Relaxed crystal structures

KSrI3 (Cmcm), relaxed in r2SCAN+rVV10:
{"group": "Cmcm", "cell": {"a": 4.694, "b": 15.239, "c": 11.919}, "sites": [["K", "4c", 0, 0.2488, 0.25], ["Sr", "4a", 0, 0, 0], ["I", "4c", 0, 0.9175, 0.25], ["I", "8f", 0, 0.3583, 0.5632]]}

CsPbBr3 (Cmcm), relaxed in r2SCAN+rVV10:
{"group": "Cmcm", "cell": {"a": 4.472, "b": 14.322, "c": 11.63}, "sites": [["Cs", "4c", 0, 0.2502, 0.25], ["Pb", "4a", 0, 0, 0], ["Br", "4c", 0, 0.9501, 0.25], ["Br", "8f", 0, 0.3597, 0.5409]]}

TlCdBr3 (Cmcm), relaxed in r2SCAN+rVV10:
{"group": "Cmcm", "cell": {"a": 4.065, "b": 13.676, "c": 10.637}, "sites": [["Tl", "4c", 0, 0.2562, 0.25], ["Cd", "4a", 0, 0, 0], ["Br", "4c", 0, 0.9413, 0.25], ["Br", "8f", 0, 0.3655, 0.5436]]}

TlPbBrCl2 (Cmcm), relaxed in r2SCAN+rVV10:
{"group": "Cmcm", "cell": {"a": 4.244, "b": 12.965, "c": 11.299}, "sites": [["Tl", "4c", 0, 0.234, 0.25], ["Pb", "4a", 0, 0, 0], ["Br", "4c", 0, 0.9254, 0.25], ["Cl", "8f", 0, 0.3559, -0.0544]]}

TlPbBr2Cl (Cmcm), relaxed in r2SCAN+rVV10:
{"group": "Cmcm", "cell": {"a": 4.377, "b": 14.025, "c": 10.629}, "sites": [["Tl", "4c", 0, 0.261, 0.25], ["Pb", "4a", 0, 0, 0], ["Cl", "4c", 0, 0.9238, 0.25], ["Br", "8f", 0, 0.3568, 0.557]]}

RbPbBr3 (Pnma), relaxed in r2SCAN+rVV10:
{"group": "Pnma", "cell": {"a": 8.445, "b": 11.384, "c": 7.646}, "sites": [["Rb", "4c", 0.0928, 0.25, 0.9618], ["Pb", "4b", 0, 0, 0.5], ["Br", "4c", 0.4711, 0.25, 0.1147], ["Br", "8d", 0.3104, 0.0549, 0.6767]]}
